Relaxed structures from a DFT study of Ru on Se's site in free-standing monolayer 2H-WSe2

They can include metastable forms and reference structures, such as a clean host or a free molecule. Learned potentials proposed many of the starting structures, and made any amorphous part.

A slab (RuSe71W36, charge +2), relaxed in r2SCAN+rVV10:
108
Lattice="19.7951 0 0 -9.8975 17.143 0 0 0 19" pbc="T T F"
Se 0 1.904 7.791
Se 3.325 1.88 7.818
Se 16.472 1.883 7.817
Se -1.643 4.792 7.818
Se 1.642 4.795 7.816
Se 4.955 4.764 7.849
Se 14.841 4.764 7.85
Se 9.898 13.326 7.849
Se -8.215 16.179 7.818
Se 8.216 16.179 7.815
Se 6.608 1.907 7.863
Se 9.898 1.902 7.859
Se 13.188 1.907 7.863
Se 8.253 4.761 7.858
Se 11.543 4.761 7.858
Se -3.306 7.624 7.863
Se 0 7.648 7.855
Se 3.306 7.625 7.862
Se 6.601 7.622 7.858
Se 9.898 7.618 7.853
Se 13.194 7.622 7.858
Se -4.946 10.476 7.859
Se -1.65 10.48 7.871
Se 1.65 10.48 7.87
Se 4.947 10.477 7.859
Se 8.246 10.471 7.858
Se 11.55 10.471 7.858
Se -6.596 13.323 7.863
Se -3.295 13.33 7.871
Se 0 13.333 7.869
Se 3.296 13.33 7.87
Se 6.596 13.323 7.862
Se -4.922 16.174 7.856
Se -1.645 16.188 7.871
Se 1.646 16.188 7.871
Se 4.924 16.176 7.855
W 6.597 0.001 9.533
W 9.898 0.006 9.536
W 13.199 0.002 9.532
W 1.708 2.891 9.478
W 4.944 2.862 9.517
W 8.255 2.857 9.528
W 11.541 2.857 9.528
W 14.852 2.863 9.517
W 18.09 2.888 9.482
W -0.001 5.74 9.511
W 3.302 5.706 9.517
W 6.599 5.714 9.522
W 9.898 5.72 9.525
W 13.196 5.714 9.522
W 16.493 5.705 9.517
W -4.953 8.576 9.528
W -1.651 8.568 9.533
W 1.651 8.568 9.532
W 4.953 8.576 9.527
W 8.254 8.567 9.525
W 11.542 8.567 9.526
W -6.595 11.421 9.528
W -3.305 11.424 9.536
W 0 11.431 9.538
W 3.305 11.425 9.536
W 6.596 11.421 9.527
W 9.898 11.427 9.522
W -4.951 14.285 9.533
W -1.646 14.283 9.538
W 1.647 14.283 9.538
W 4.952 14.286 9.532
W 8.256 14.286 9.516
W 11.539 14.286 9.517
W -6.574 17.128 9.512
W 6.576 17.13 9.51
W 9.896 17.075 9.478
Ru 0.005 1.901 10.899
Se 3.287 1.893 11.187
Se 6.594 1.914 11.191
Se 9.898 1.909 11.203
Se 13.202 1.914 11.191
Se 16.51 1.894 11.187
Se -1.634 4.755 11.188
Se 1.634 4.756 11.186
Se 4.954 4.764 11.188
Se 8.25 4.765 11.192
Se 11.546 4.765 11.192
Se 14.842 4.764 11.189
Se -3.305 7.609 11.191
Se 0 7.624 11.2
Se 3.305 7.609 11.19
Se 6.603 7.618 11.191
Se 9.898 7.618 11.198
Se 13.193 7.618 11.192
Se -4.953 10.473 11.203
Se -1.652 10.474 11.202
Se 1.653 10.473 11.201
Se 4.953 10.473 11.202
Se 8.251 10.472 11.191
Se 11.545 10.472 11.192
Se -6.609 13.332 11.191
Se -3.302 13.331 11.202
Se 0.001 13.333 11.209
Se 3.303 13.331 11.201
Se 6.61 13.332 11.19
Se 9.897 13.327 11.188
Se -8.245 16.205 11.187
Se -4.943 16.186 11.201
Se -1.649 16.193 11.202
Se 1.65 16.193 11.202
Se 4.945 16.187 11.2
Se 8.245 16.206 11.186

A slab (RuSe71W36, charge +2), relaxed in r2SCAN+rVV10:
108
Lattice="19.7951 0 0 -9.8975 17.143 0 0 0 19" pbc="T T F"
Se 3.499 1.838 7.692
Se 16.297 1.838 7.692
Se 6.686 1.889 7.874
Se 9.898 1.887 7.891
Se 13.11 1.889 7.874
Se -1.687 4.825 7.875
Se 1.688 4.825 7.875
Se 5.012 4.795 7.889
Se 8.274 4.787 7.906
Se 11.522 4.787 7.906
Se 14.784 4.795 7.889
Se 6.619 7.661 7.941
Se 9.898 7.663 7.938
Se 13.177 7.661 7.941
Se -6.607 13.342 7.95
Se -3.292 13.3 7.943
Se 0 13.289 7.942
Se 3.293 13.3 7.943
Se 6.608 13.342 7.95
Se -1.632 16.15 7.907
Se 1.633 16.15 7.907
Se -8.255 16.213 7.913
Se -4.916 16.15 7.915
Se 4.917 16.15 7.914
Se 8.256 16.213 7.912
Se -3.328 7.617 7.955
Se 0.001 7.6 7.955
Se 3.329 7.617 7.955
Se -1.653 10.44 7.968
Se 1.654 10.44 7.968
Se -4.96 10.485 7.961
Se 4.961 10.485 7.961
Se 8.257 10.513 7.962
Se 11.539 10.513 7.962
Se 9.898 13.37 7.972
Se 0.001 2.006 8.174
W 2.074 2.854 9.412
W 17.722 2.854 9.412
W 3.336 0.057 9.537
W 16.46 0.057 9.537
W 5.028 2.85 9.522
W 14.768 2.85 9.522
W 0 0.009 9.573
W 8.283 2.862 9.563
W 11.513 2.862 9.563
W 0 5.71 9.626
W 3.35 5.672 9.577
W 6.631 5.733 9.582
W 9.898 5.741 9.587
W 13.165 5.733 9.582
W 16.446 5.673 9.576
W -1.65 8.524 9.63
W 1.651 8.524 9.63
W 4.967 8.578 9.624
W 8.259 8.6 9.619
W 11.537 8.6 9.619
W 14.829 8.578 9.624
W -3.302 11.411 9.627
W 0.001 11.398 9.626
W 3.303 11.411 9.627
W -6.603 11.451 9.631
W 6.604 11.451 9.631
W 9.898 11.464 9.635
W -8.231 14.342 9.617
W -4.939 14.269 9.604
W -1.643 14.263 9.601
W 1.644 14.263 9.601
W 4.94 14.269 9.603
W 8.232 14.342 9.617
W -3.265 17.136 9.561
W 0.001 17.128 9.573
W 3.266 17.136 9.561
Ru 0.001 2.77 10.583
Se 3.425 1.901 11.244
Se 6.648 1.902 11.223
Se 9.898 1.895 11.241
Se 13.148 1.902 11.223
Se 16.371 1.901 11.244
Se 5.012 4.733 11.227
Se 14.784 4.733 11.227
Se 8.269 4.762 11.246
Se 11.527 4.762 11.246
Se -4.933 16.206 11.222
Se -1.641 16.184 11.249
Se 1.642 16.184 11.248
Se 4.934 16.206 11.222
Se -8.238 16.31 11.247
Se 8.239 16.31 11.247
Se -1.659 4.67 11.289
Se 1.659 4.67 11.289
Se -3.324 7.568 11.272
Se 0 7.589 11.308
Se 3.325 7.568 11.272
Se 6.62 7.622 11.278
Se 9.898 7.631 11.28
Se 13.176 7.622 11.278
Se -1.654 10.443 11.291
Se 1.655 10.443 11.291
Se -4.957 10.479 11.297
Se 4.957 10.479 11.297
Se 8.253 10.502 11.298
Se 11.543 10.502 11.298
Se -3.291 13.328 11.279
Se 0.001 13.316 11.278
Se 3.292 13.328 11.279
Se -6.596 13.37 11.289
Se 6.597 13.37 11.289
Se 9.898 13.397 11.28

A slab (RuSe71W36, charge +2), relaxed in r2SCAN+rVV10:
108
Lattice="19.7951 0 0 -9.8975 17.143 0 0 0 19" pbc="T T F"
Se 0.007 1.898 7.79
Se 3.333 1.875 7.816
Se 16.478 1.876 7.816
Se -1.634 4.788 7.818
Se 1.651 4.791 7.816
Se 4.963 4.76 7.848
Se 14.849 4.76 7.849
Se -8.209 16.174 7.818
Se 8.225 16.174 7.818
Se 6.616 1.901 7.862
Se 9.906 1.897 7.859
Se 13.195 1.902 7.862
Se 8.261 4.757 7.858
Se 11.55 4.757 7.858
Se -3.298 7.62 7.863
Se 0.008 7.643 7.856
Se 3.314 7.621 7.863
Se 6.609 7.618 7.858
Se 9.906 7.614 7.854
Se 13.202 7.618 7.859
Se -4.939 10.472 7.86
Se -1.643 10.475 7.872
Se 1.659 10.475 7.871
Se 4.955 10.472 7.86
Se 8.254 10.467 7.859
Se 11.557 10.467 7.859
Se -6.589 13.319 7.864
Se -3.288 13.325 7.872
Se 0.008 13.328 7.87
Se 3.304 13.325 7.871
Se 6.605 13.319 7.864
Se 9.906 13.321 7.851
Se -4.915 16.169 7.856
Se -1.638 16.183 7.871
Se 1.654 16.183 7.871
Se 4.932 16.17 7.856
W 9.906 0.001 9.536
W 1.716 2.885 9.476
W 4.952 2.858 9.516
W 8.263 2.852 9.527
W 11.548 2.853 9.528
W 14.859 2.858 9.517
W 18.094 2.882 9.478
W 0.008 5.735 9.511
W 3.31 5.701 9.516
W 6.607 5.709 9.522
W 9.906 5.715 9.526
W 13.204 5.709 9.522
W 16.501 5.701 9.517
W -4.945 8.571 9.529
W -1.642 8.563 9.533
W 1.658 8.563 9.533
W 4.961 8.571 9.528
W 8.262 8.563 9.526
W 11.549 8.563 9.526
W -6.587 11.417 9.529
W -3.297 11.42 9.537
W 0.008 11.426 9.539
W 3.314 11.42 9.537
W 6.604 11.417 9.529
W 9.905 11.422 9.523
W -4.943 14.28 9.533
W -1.639 14.278 9.539
W 1.655 14.279 9.539
W 4.959 14.28 9.533
W 8.265 14.281 9.518
W 11.547 14.282 9.518
W -6.568 17.123 9.511
W -3.293 17.14 9.532
W 3.309 17.139 9.533
W 6.584 17.125 9.511
W 9.905 17.072 9.481
Ru 0.013 1.905 10.898
Se 3.294 1.889 11.185
Se 6.601 1.909 11.19
Se 9.906 1.904 11.203
Se 13.21 1.909 11.191
Se 16.516 1.889 11.187
Se -1.626 4.749 11.186
Se 1.643 4.751 11.186
Se 4.962 4.759 11.187
Se 8.257 4.76 11.192
Se 11.553 4.76 11.192
Se 14.849 4.759 11.188
Se -3.297 7.604 11.191
Se 0.008 7.619 11.201
Se 3.313 7.604 11.19
Se 6.611 7.613 11.192
Se 9.906 7.613 11.198
Se 13.201 7.613 11.192
Se -4.945 10.468 11.204
Se -1.645 10.469 11.203
Se 1.661 10.469 11.202
Se 4.961 10.468 11.204
Se 8.258 10.467 11.193
Se 11.553 10.467 11.193
Se -6.601 13.328 11.192
Se -3.294 13.326 11.203
Se 0.008 13.328 11.21
Se 3.31 13.326 11.202
Se 6.617 13.328 11.192
Se 9.906 13.322 11.189
Se -8.238 16.202 11.188
Se -4.936 16.182 11.201
Se -1.642 16.189 11.202
Se 1.658 16.189 11.202
Se 4.952 16.182 11.201
Se 8.254 16.202 11.187

A slab (RuSe71W36, charge +2, net moment 4 μB), relaxed in r2SCAN+rVV10:
108
Lattice="19.7951 0 0 -9.8975 17.143 0 0 0 19" pbc="T T F"
Se 0.001 1.901 7.734
Se 3.311 1.904 7.838
Se 16.486 1.905 7.839
Se -1.655 4.774 7.841
Se 1.656 4.776 7.839
Se -8.233 16.178 7.833
Se 8.233 16.177 7.832
Se 6.604 1.911 7.895
Se 9.898 1.906 7.905
Se 13.193 1.911 7.894
Se 4.953 4.76 7.888
Se 8.248 4.764 7.905
Se 11.549 4.764 7.906
Se 14.844 4.76 7.89
Se -3.303 7.62 7.893
Se 0 7.637 7.875
Se 3.304 7.62 7.892
Se 6.604 7.619 7.905
Se 9.899 7.615 7.909
Se 13.193 7.619 7.906
Se -4.952 10.471 7.903
Se -1.654 10.48 7.896
Se 1.655 10.48 7.896
Se 4.953 10.471 7.902
Se 8.247 10.473 7.903
Se 11.549 10.473 7.904
Se -6.602 13.327 7.891
Se -3.295 13.33 7.896
Se 0 13.331 7.898
Se 3.296 13.33 7.895
Se 6.602 13.327 7.889
Se 9.899 13.325 7.887
Se -4.932 16.179 7.879
Se -1.647 16.193 7.896
Se 1.647 16.193 7.896
Se 4.933 16.179 7.878
W -0.001 0.044 9.451
W 3.294 0.007 9.513
W 16.502 0.007 9.512
W -1.595 2.826 9.464
W 1.598 2.829 9.461
W 4.93 2.853 9.547
W 14.866 2.852 9.547
W -3.292 5.702 9.547
W 0 5.708 9.512
W 3.294 5.703 9.545
W -8.256 14.302 9.543
W 8.256 14.301 9.542
W 6.594 0.003 9.557
W 13.202 0.003 9.556
W 8.247 2.86 9.571
W 11.55 2.86 9.571
W 6.592 5.711 9.569
W 9.898 5.71 9.576
W 13.205 5.711 9.57
W -1.646 8.567 9.556
W 1.647 8.568 9.555
W 4.947 8.564 9.569
W 8.251 8.572 9.575
W 11.545 8.572 9.575
W 14.849 8.563 9.57
W -6.598 11.433 9.569
W -3.303 11.429 9.567
W 0 11.423 9.564
W 3.304 11.428 9.566
W 6.599 11.433 9.568
W 9.898 11.428 9.567
W -4.954 14.282 9.556
W -1.648 14.289 9.564
W 1.649 14.289 9.564
W 4.954 14.282 9.555
W 0 17.14 9.567
Se 3.226 1.895 11.184
Se 6.579 1.906 11.225
Se 9.898 1.902 11.236
Se 13.218 1.906 11.225
Se 16.571 1.894 11.184
Se -1.606 4.707 11.179
Se 1.608 4.709 11.178
Se 14.865 4.749 11.224
Se 4.932 4.75 11.223
Se 8.241 4.761 11.24
Se 11.555 4.761 11.241
Se -3.286 7.601 11.225
Se 0.001 7.598 11.209
Se 3.287 7.602 11.224
Se 6.596 7.616 11.238
Se 9.898 7.616 11.243
Se 13.2 7.616 11.239
Se -4.949 10.473 11.235
Se -1.651 10.47 11.229
Se 1.652 10.47 11.228
Se 4.95 10.473 11.234
Se 8.247 10.483 11.238
Se 11.548 10.483 11.239
Se -3.303 13.338 11.229
Se 0.001 13.331 11.23
Se 3.303 13.338 11.228
Se 9.898 13.349 11.218
Se -6.612 13.352 11.224
Se 6.612 13.352 11.223
Se -4.967 16.198 11.206
Se -1.657 16.194 11.231
Se 1.658 16.194 11.231
Se 4.968 16.198 11.206
Se -8.273 16.257 11.179
Se 8.273 16.255 11.177
Ru 0.008 1.878 11.266

A slab (RuSe71W36, net moment 2 μB), relaxed in r2SCAN+rVV10:
108
Lattice="19.7951 0 0 -9.8975 17.143 0 0 0 19" pbc="T T F"
Se 0.002 1.905 7.707
Se 3.314 1.906 7.811
Se 16.484 1.903 7.81
Se -1.655 4.769 7.809
Se 1.658 4.774 7.813
Se -8.244 16.182 7.81
Se -4.934 16.18 7.85
Se 8.241 16.179 7.811
Se 6.602 1.91 7.872
Se 9.898 1.909 7.885
Se 13.193 1.909 7.871
Se 4.954 4.765 7.865
Se 8.251 4.764 7.889
Se 11.547 4.764 7.89
Se 14.844 4.765 7.869
Se -3.304 7.616 7.876
Se -0.001 7.636 7.851
Se 3.306 7.62 7.871
Se 6.602 7.62 7.889
Se 9.899 7.62 7.896
Se 13.196 7.62 7.892
Se -4.952 10.474 7.889
Se -1.653 10.479 7.878
Se 1.652 10.479 7.876
Se 4.952 10.474 7.884
Se 8.25 10.474 7.889
Se 11.548 10.474 7.892
Se -6.604 13.33 7.877
Se -3.299 13.329 7.878
Se -0.001 13.333 7.878
Se 3.297 13.329 7.875
Se 6.6 13.327 7.87
Se 9.9 13.329 7.869
Se -1.646 16.191 7.876
Se 1.645 16.191 7.875
Se 4.935 16.183 7.854
W 0.001 0.064 9.426
W -1.596 2.826 9.426
W 1.589 2.821 9.425
W 3.294 0.004 9.485
W 6.593 0.001 9.531
W 9.898 0.001 9.545
W 13.201 0.002 9.532
W 16.506 0.005 9.485
W 4.931 2.856 9.518
W 8.244 2.856 9.549
W 11.553 2.856 9.549
W 14.865 2.854 9.519
W -3.284 5.694 9.523
W 0.001 5.706 9.485
W 3.29 5.701 9.518
W 6.593 5.711 9.548
W -1.648 8.566 9.534
W 1.648 8.566 9.531
W 4.945 8.568 9.549
W -3.3 11.428 9.547
W 0 11.427 9.542
W 3.3 11.428 9.544
W 6.6 11.433 9.548
W 9.898 11.436 9.55
W -8.258 14.309 9.523
W -4.953 14.29 9.534
W -1.651 14.287 9.542
W 1.651 14.286 9.541
W 4.952 14.288 9.531
W 8.255 14.301 9.518
W 9.898 5.713 9.558
W 13.203 5.711 9.55
W -4.944 8.566 9.552
W 8.248 8.572 9.558
W 11.549 8.572 9.56
W -6.6 11.435 9.553
Se 3.211 1.894 11.141
Se 16.582 1.898 11.145
Se 1.598 4.691 11.14
Se 8.285 16.265 11.143
Se 6.571 1.904 11.198
Se 9.898 1.903 11.212
Se 13.224 1.903 11.198
Se -1.59 4.682 11.152
Se 4.926 4.749 11.196
Se 14.87 4.747 11.197
Se 8.241 4.758 11.217
Se 11.555 4.757 11.218
Se -3.283 7.593 11.2
Se 0.001 7.592 11.181
Se 3.286 7.596 11.198
Se 6.591 7.615 11.217
Se 9.898 7.619 11.224
Se 13.204 7.614 11.22
Se -4.947 10.477 11.215
Se -1.648 10.468 11.206
Se 1.649 10.467 11.204
Se 4.948 10.477 11.212
Se 8.247 10.485 11.217
Se 11.546 10.485 11.219
Se -3.305 13.339 11.206
Se 0 13.333 11.206
Se 3.306 13.338 11.204
Se -6.613 13.361 11.2
Se 6.61 13.357 11.197
Se 9.896 13.36 11.197
Se -4.97 16.204 11.182
Se -1.657 16.194 11.204
Se 1.657 16.193 11.204
Se 4.972 16.204 11.179
Se -8.286 16.284 11.151
Ru 0.018 1.909 11.293

A slab (RuSe71W36), relaxed in r2SCAN+rVV10:
108
Lattice="19.7951 0 0 -9.8975 17.143 0 0 0 19" pbc="T T F"
Se 1.67 4.907 7.702
Se 8.133 16.101 7.702
Se 0.043 1.88 7.787
Se 3.313 7.671 7.844
Se 6.561 13.295 7.844
Se 3.322 1.886 7.9
Se 6.595 1.913 7.934
Se 9.907 1.908 7.927
Se 13.22 1.91 7.911
Se 16.552 1.908 7.886
Se -1.625 4.711 7.885
Se 14.882 4.741 7.925
Se 4.98 4.767 7.862
Se 8.277 4.753 7.905
Se 11.579 4.75 7.923
Se -3.292 7.596 7.911
Se 6.619 7.62 7.869
Se 9.927 7.602 7.9
Se 13.223 7.597 7.923
Se -0.02 7.657 7.864
Se -4.947 10.467 7.926
Se -1.674 10.495 7.907
Se 1.625 10.504 7.871
Se 4.936 10.483 7.855
Se 8.257 10.457 7.869
Se 11.57 10.455 7.905
Se -6.607 13.332 7.934
Se 3.263 13.341 7.871
Se 9.908 13.303 7.862
Se -3.33 13.352 7.941
Se -0.036 13.354 7.909
Se -8.221 16.18 7.9
Se -1.681 16.208 7.941
Se 1.621 16.202 7.907
Se 4.906 16.189 7.864
Se -4.982 16.21 7.965
W 1.696 3.079 9.412
W 9.729 16.992 9.412
W -1.517 2.78 9.529
W 0.044 5.725 9.496
W 6.612 5.725 9.543
W 3.315 5.756 9.488
W 1.65 8.593 9.521
W 4.959 8.589 9.522
W 8.261 8.564 9.544
W 3.288 11.435 9.532
W 6.588 11.411 9.522
W 9.895 11.412 9.543
W 4.93 14.275 9.521
W 8.22 14.251 9.488
W 6.611 17.1 9.496
W 6.571 0.017 9.615
W 9.887 0.008 9.591
W 11.571 2.849 9.588
W 14.899 2.827 9.572
W 4.931 2.9 9.563
W 8.255 2.864 9.587
W -3.247 5.683 9.572
W 9.919 5.708 9.576
W 13.229 5.695 9.59
W -4.93 8.554 9.588
W -1.652 8.579 9.56
W 11.563 8.556 9.576
W -3.311 11.433 9.591
W -0.013 11.441 9.562
W 13.194 11.418 9.587
W -4.977 14.3 9.615
W -1.671 14.298 9.597
W 1.633 14.291 9.562
W 11.501 14.279 9.563
W 3.292 17.141 9.56
W 3.281 0.01 9.655
Ru 0.694 1.505 10.81
Se 16.628 1.849 11.192
Se 13.241 1.889 11.24
Se -1.536 4.675 11.192
Se 14.904 4.729 11.241
Se 1.67 4.833 11.18
Se 4.939 4.817 11.198
Se 8.25 4.779 11.234
Se -3.263 7.589 11.24
Se 0.016 7.616 11.187
Se 3.306 7.641 11.177
Se 6.599 7.632 11.201
Se 9.901 7.617 11.231
Se -1.646 10.475 11.237
Se 1.651 10.479 11.205
Se 4.943 10.48 11.194
Se 8.237 10.469 11.201
Se 11.533 10.465 11.234
Se -0.004 13.336 11.239
Se 3.298 13.331 11.205
Se 6.583 13.316 11.177
Se 9.845 13.313 11.199
Se 8.197 16.138 11.18
Se 1.652 16.188 11.237
Se 4.959 16.178 11.187
Se 6.575 1.947 11.25
Se 9.908 1.912 11.254
Se 3.262 1.964 11.291
Se 11.57 4.755 11.25
Se 13.214 7.603 11.25
Se -4.95 10.463 11.254
Se -6.647 13.332 11.25
Se -3.316 13.335 11.265
Se -8.319 16.192 11.291
Se -4.959 16.196 11.298
Se -1.659 16.204 11.265

A slab (RuSe71W36, net moment 4 μB), relaxed in r2SCAN+rVV10:
108
Lattice="19.7951 0 0 -9.8975 17.143 0 0 0 19" pbc="T T F"
Se -0.027 1.888 7.757
Se 16.48 1.901 7.842
Se -1.663 4.833 7.792
Se -8.192 16.142 7.791
Se 8.238 16.178 7.843
Se 3.283 1.901 7.861
Se 6.588 1.909 7.902
Se 9.892 1.91 7.91
Se 13.194 1.912 7.896
Se 1.639 4.748 7.861
Se 4.934 4.752 7.908
Se 8.234 4.758 7.916
Se 11.534 4.761 7.905
Se 14.832 4.767 7.875
Se -3.309 7.642 7.872
Se 0.007 7.649 7.868
Se 3.299 7.606 7.902
Se 6.589 7.608 7.916
Se 9.885 7.611 7.909
Se 13.186 7.62 7.892
Se -4.947 10.477 7.884
Se -1.642 10.49 7.883
Se 1.661 10.484 7.896
Se 4.951 10.468 7.911
Se 8.241 10.465 7.905
Se 11.543 10.466 7.892
Se -6.583 13.313 7.872
Se -3.283 13.332 7.883
Se 0.013 13.34 7.897
Se 3.308 13.333 7.903
Se 6.604 13.326 7.896
Se 9.896 13.318 7.875
Se -4.918 16.18 7.868
Se -1.636 16.195 7.896
Se 1.654 16.196 7.903
Se 4.942 16.186 7.886
W -1.628 2.938 9.43
W -9.815 17.12 9.43
W 16.506 0.005 9.52
W 1.555 2.801 9.497
W 14.864 2.866 9.537
W -3.295 5.726 9.519
W -0.022 5.724 9.506
W -4.951 8.575 9.55
W -1.65 8.581 9.539
W -6.596 11.423 9.55
W -3.295 11.43 9.549
W -8.234 14.282 9.519
W -4.94 14.279 9.538
W 8.265 14.296 9.538
W -6.6 17.118 9.506
W 9.902 0.002 9.57
W 13.209 0.006 9.561
W 4.915 2.843 9.559
W 8.235 2.853 9.576
W 11.549 2.858 9.571
W 3.271 5.691 9.559
W 6.58 5.703 9.58
W 9.889 5.71 9.576
W 13.195 5.717 9.556
W 1.648 8.574 9.555
W 4.939 8.561 9.577
W 8.24 8.565 9.577
W 11.542 8.568 9.564
W 0.006 11.432 9.558
W 3.304 11.43 9.57
W 6.601 11.429 9.571
W 9.899 11.425 9.556
W -1.643 14.288 9.557
W 1.659 14.291 9.567
W 4.961 14.292 9.561
W -3.297 17.139 9.555
Ru -0.164 1.81 11.239
Se 3.205 1.866 11.187
Se 6.568 1.894 11.228
Se 9.897 1.905 11.237
Se 13.226 1.914 11.222
Se 16.587 1.924 11.17
Se 1.57 4.698 11.187
Se 4.912 4.74 11.231
Se -1.63 4.763 11.181
Se 8.235 4.755 11.243
Se 11.553 4.763 11.233
Se 14.865 4.769 11.201
Se -3.294 7.616 11.202
Se -0.008 7.612 11.197
Se 3.276 7.596 11.228
Se 6.587 7.61 11.243
Se 9.896 7.617 11.238
Se 13.201 7.62 11.222
Se -4.945 10.477 11.216
Se -1.649 10.475 11.215
Se 1.649 10.475 11.227
Se 4.949 10.474 11.237
Se 8.253 10.479 11.233
Se 11.551 10.479 11.222
Se -6.597 13.338 11.202
Se -3.299 13.333 11.215
Se 0.005 13.335 11.225
Se 3.312 13.34 11.231
Se 9.913 13.345 11.201
Se 6.622 13.354 11.222
Se -8.236 16.206 11.181
Se -4.958 16.186 11.197
Se -1.651 16.189 11.227
Se 1.662 16.197 11.231
Se 4.976 16.206 11.213
Se 8.311 16.259 11.17

A slab (RuSe71W36, charge +1, net moment 3 μB), relaxed in r2SCAN+rVV10:
108
Lattice="19.7951 0 0 -9.8975 17.143 0 0 0 19" pbc="T T F"
Se 0.001 1.904 7.744
Se 3.317 1.9 7.843
Se 16.481 1.901 7.844
Se -1.654 4.776 7.844
Se 1.655 4.778 7.843
Se -8.237 16.178 7.844
Se 8.237 16.178 7.843
Se 6.603 1.909 7.9
Se 9.898 1.908 7.91
Se 13.193 1.91 7.9
Se 4.954 4.764 7.895
Se 8.251 4.764 7.912
Se 11.546 4.764 7.912
Se 14.842 4.764 7.896
Se -3.306 7.62 7.9
Se 0 7.64 7.884
Se 3.306 7.62 7.899
Se 6.602 7.619 7.912
Se 9.898 7.619 7.916
Se 13.194 7.619 7.912
Se -4.952 10.474 7.911
Se -1.652 10.479 7.904
Se 1.653 10.479 7.903
Se 4.953 10.474 7.91
Se 8.249 10.473 7.912
Se 11.547 10.473 7.912
Se -6.6 13.327 7.9
Se -3.297 13.329 7.904
Se 0 13.333 7.906
Se 3.298 13.329 7.903
Se 6.601 13.326 7.899
Se 9.898 13.328 7.895
Se -4.931 16.18 7.885
Se -1.645 16.191 7.904
Se 1.645 16.191 7.903
Se 4.931 16.18 7.883
W -0.001 0.049 9.464
W 3.295 0.002 9.519
W 16.501 0.002 9.517
W -1.605 2.831 9.465
W 1.608 2.833 9.463
W 0 5.708 9.518
W 6.596 0.002 9.562
W 9.898 0.002 9.573
W 13.2 0.002 9.561
W 4.933 2.855 9.551
W 8.245 2.858 9.575
W 11.551 2.858 9.575
W 14.863 2.855 9.551
W -3.289 5.7 9.551
W 3.29 5.701 9.55
W 6.595 5.712 9.573
W 9.898 5.714 9.581
W 13.201 5.712 9.574
W -4.947 8.567 9.576
W -1.65 8.567 9.562
W 1.651 8.567 9.561
W 4.948 8.568 9.575
W 8.249 8.571 9.581
W 11.547 8.571 9.581
W -6.601 11.431 9.576
W -3.301 11.427 9.573
W 0 11.426 9.57
W 3.302 11.427 9.572
W 6.601 11.431 9.575
W 9.898 11.432 9.574
W -8.255 14.3 9.551
W -4.953 14.286 9.562
W -1.651 14.286 9.57
W 1.651 14.286 9.57
W 4.953 14.286 9.561
W 8.255 14.3 9.55
Se 3.232 1.894 11.185
Se 6.578 1.906 11.228
Se 9.898 1.905 11.24
Se 13.219 1.905 11.228
Se 16.565 1.893 11.184
Se -1.605 4.707 11.185
Se 1.607 4.709 11.184
Se 4.933 4.753 11.225
Se 8.243 4.76 11.243
Se 11.553 4.76 11.243
Se 14.863 4.752 11.226
Se -3.289 7.599 11.228
Se 0.001 7.599 11.212
Se 3.29 7.6 11.228
Se 6.595 7.615 11.243
Se 9.898 7.619 11.248
Se 13.201 7.615 11.243
Se -4.949 10.475 11.24
Se -1.649 10.469 11.234
Se 1.65 10.469 11.234
Se 4.95 10.476 11.24
Se 8.249 10.481 11.243
Se 11.546 10.481 11.243
Se -3.304 13.336 11.234
Se 0 13.333 11.235
Se 3.305 13.336 11.233
Se -6.61 13.351 11.229
Se 6.61 13.351 11.227
Se 9.897 13.351 11.225
Se -4.965 16.2 11.213
Se -1.655 16.193 11.234
Se 1.656 16.193 11.234
Se 4.966 16.2 11.211
Se -8.273 16.255 11.185
Se 8.272 16.254 11.184
Ru 0.006 1.904 11.256
